Relaxed surfaces of NaRe4W3Al4O27 (P21)

Miller indices refer to the conventional cell with roughly a = 35.9 Å, b = 5.2 Å, c = 5.4 Å, beta = 90.0°. A slab's termination, or an adsorbate's site, needn't be the most stable one. Unless it was free, the lattice is the bulk crystal's, which may come from another functional.

A (100) slab (8 Al, 2 Na, 54 O, 8 Re and 6 W atoms), relaxed in r2SCAN:
78
Lattice="5.2204 0 0 0 5.3676 0 0 0 50.8681" pbc="T T F"
O 1.181 1.305 7.335
Re 1.18 1.325 9.038
O 2.507 2.698 9.169
O 5.073 2.697 9.168
O 2.508 5.324 9.199
O 5.073 5.324 9.197
Re 3.79 4.007 9.461
O 1.177 1.347 11.081
O 3.791 3.977 11.198
Re 1.177 1.325 12.928
O 2.487 5.347 13.005
O 5.091 5.345 13.01
O 2.483 2.669 13.05
O 5.09 2.666 13.054
Re 3.787 4.008 13.128
O 1.177 1.284 14.889
O 3.776 4.048 15.001
Al 1.431 0.913 16.49
Al 4.05 4.55 16.581
O 3.168 0.686 17.022
O 0.563 4.785 17.042
O 0.569 2.092 17.578
O 3.185 3.374 17.651
Al 4.059 1.857 18.061
Al 1.435 3.589 18.065
O 3.885 1.402 19.687
O 1.181 3.957 19.7
O 2.289 0.234 21.576
W 3.828 1.342 21.565
O 2.744 2.896 21.613
W 1.218 4.021 21.579
O 4.92 5.156 21.624
O 0.155 2.446 21.694
Na 1.23 1.311 23.493
O 3.782 1.333 23.517
O 1.265 4.051 23.518
W 3.834 1.338 25.434
O 0.175 2.428 25.38
W 1.223 4.024 25.434
O 4.882 5.113 25.417
O 2.272 0.249 25.451
O 2.786 2.934 25.488
O 3.875 1.312 27.35
O 1.172 4.029 27.351
Na 3.84 4.051 27.375
O 2.31 0.206 29.244
O 2.765 2.917 29.174
W 3.828 1.342 29.289
O 0.134 2.467 29.255
W 1.218 4.02 29.303
O 4.9 5.129 29.292
O 3.791 1.406 31.168
O 1.275 3.96 31.181
Al 4.045 1.774 32.804
Al 1.449 3.506 32.807
O 0.574 1.989 33.217
O 3.179 3.27 33.29
O 3.173 0.578 33.826
O 0.558 4.676 33.846
Al 1.439 0.813 34.287
Al 4.042 4.45 34.378
O 1.166 1.315 35.867
O 3.787 4.079 35.979
Re 1.177 1.355 37.74
O 2.48 2.697 37.814
O 5.093 2.694 37.818
O 2.481 0.018 37.858
O 5.097 0.015 37.863
Re 3.787 4.038 37.94
O 1.181 1.385 39.67
O 3.787 4.016 39.787
Re 1.18 1.356 41.407
O 2.463 0.039 41.671
O 5.118 0.038 41.67
O 2.463 2.666 41.701
O 5.117 2.665 41.699
Re 3.79 4.037 41.831
O 3.791 4.057 43.533

A (100) slab (8 Al, 2 Na, 54 O, 8 Re and 6 W atoms), relaxed in r2SCAN with the first 54 atoms held:
78
Lattice="5.2204 0 0 0 5.3676 0 0 0 49.0094" pbc="T T F"
O 1.185 1.366 13.064
O 3.795 3.991 13.064
Re 1.179 1.337 14.919
Re 3.789 4.02 14.919
O 2.488 5.364 14.906
O 5.098 5.361 14.905
O 2.484 2.681 14.961
O 5.094 2.676 14.96
O 1.177 1.287 16.831
O 3.789 4.07 16.831
Al 1.432 0.861 18.43
Al 4.043 4.497 18.43
O 3.167 0.63 18.923
O 0.557 4.728 18.924
O 0.566 2.04 19.503
O 3.176 3.318 19.502
Al 4.047 1.812 19.957
Al 1.438 3.546 19.958
O 3.831 1.402 21.586
O 1.227 3.955 21.588
O 2.281 0.228 23.503
W 3.823 1.336 23.468
O 2.738 2.889 23.546
W 1.212 4.016 23.472
O 4.913 5.145 23.48
O 0.152 2.437 23.551
Na 1.221 1.331 25.387
O 3.83 1.316 25.413
O 1.209 4.036 25.411
O 2.262 0.248 27.311
W 3.827 1.331 27.336
O 0.168 2.423 27.318
O 2.778 2.929 27.345
W 1.217 4.021 27.327
O 4.872 5.104 27.352
O 3.819 1.316 29.252
O 1.22 4.036 29.25
Na 3.832 4.021 29.276
O 0.128 2.464 31.117
O 2.762 2.916 31.112
O 2.302 0.207 31.183
W 3.822 1.336 31.192
W 1.213 4.016 31.195
O 4.891 5.124 31.16
O 3.837 1.398 33.075
O 1.221 3.95 33.077
Al 4.048 1.807 34.705
Al 1.437 3.54 34.707
O 0.566 2.034 35.162
O 3.176 3.312 35.16
O 3.167 0.624 35.739
O 0.557 4.723 35.74
Al 1.432 0.855 36.234
Al 4.042 4.491 36.233
O 2.488 2.682 7.284
O 5.098 2.677 7.275
O 2.491 5.364 7.253
O 5.101 5.362 7.262
Re 1.184 1.336 7.479
Re 3.794 4.023 7.479
O 1.187 1.317 9.268
O 3.797 4.04 9.268
Re 1.189 1.338 11.203
O 2.491 2.681 11.156
O 5.101 2.677 11.157
Re 3.799 4.02 11.203
O 2.496 5.366 11.187
O 5.106 5.36 11.187
O 1.167 1.476 37.779
O 3.77 3.875 37.779
O 4.362 0.463 39.214
O 1.754 4.894 39.223
Re 0.585 1.36 39.602
Re 3.197 3.994 39.604
O 2.472 2.416 39.801
O 5.083 2.94 39.795
O 0.919 0.872 41.185
O 3.539 4.484 41.186
